Hf2TaVCr8 (P-4m2)

This crystal was derived from HfNbCr4 (F-43m; itself a constructed crystal) by making a 1 + 1 superlattice of Nb and Ta (001) planes, then replacing Nb by V.

Method
Our DFT code relaxed the cell in r2SCAN, with our DFT code's soft PAW datasets, plane waves to 500 eV, Gaussian smearing of 0.1 eV. A copy was also relaxed with the hybrid HSE06 (our DFT code), PBEsol (our DFT code) and the machine-learned potential MACE-MPA-0.

Computing times, on virtual CPUs of a shared AMD EPYC server
Method | k-points | One run
r2SCAN (our DFT code) | 7×7×5 | 87 s on 1 CPU
PBEsol (our DFT code) | 7×7×5 | 57 s on 1 CPU
MS-B86bl (VASP) | 7×7×5 | not given
r2SCAN (our DFT code, second run) | 7×7×5 | 51 s on 1 CPU
HSE06 (our DFT code) | 7×7×5 | 78 s on 8 CPUs
MACE-MPA-0 | n/a | under 1 s on 1 CPU
One run is the wall time to compute the 12-atom cell from scratch, at fixed geometry with those k-points, plus any analysis of its bands, orbitals and charges, which differs between methods.

The properties listed below are for a state with no moment on Cr. HSE06 tends to make a metal's bands too wide and its moments too large, so a GGA is often nearer to measurement. The density of states is a broadened average over interpolated bands, and can be 20% or more from the value at the Fermi level itself.

Structure
The crystal is tetragonal, P-4m2 (No. 115), with a = 4.894 Å, c = 6.914 Å. Its sites are Cr 4j (0.250, 0, 0.373), 4k (1/2, 0.248, 0.124); Ta 1c (1/2, 1/2, 1/2); V 1a (0, 0, 0); Hf 2g (0, 1/2, 0.246).

Properties
Property | r2SCAN | HSE06 | PBEsol | MACE-MPA-0
Formation energy (eV/atom) | 0.120 | 0.682 | −0.068 | −0.065
Volume per atom (Å³) | 13.80 | 13.60 | 13.56 | 14.21
Bulk modulus (GPa) | 226 | n/a | 228 | 178
Density of states within 0.4 eV of E_F (states/eV per atom) | 0.68 | 0.42 | 0.79 | n/a
Shear modulus (GPa) | 84 | n/a | 85 | 61
Debye temperature from elasticity (K) | 402 | n/a | 403 | 346
Highest phonon at Γ (cm⁻¹) | n/a | n/a | 410 | 289

It has no band gap in r2SCAN, and the states at the Fermi level are mainly Cr d. It has none in HSE06 either.

Stability
At 0 K, PBEsol finds no imaginary vibration at the zone centre. In r2SCAN it is unstable against its elements.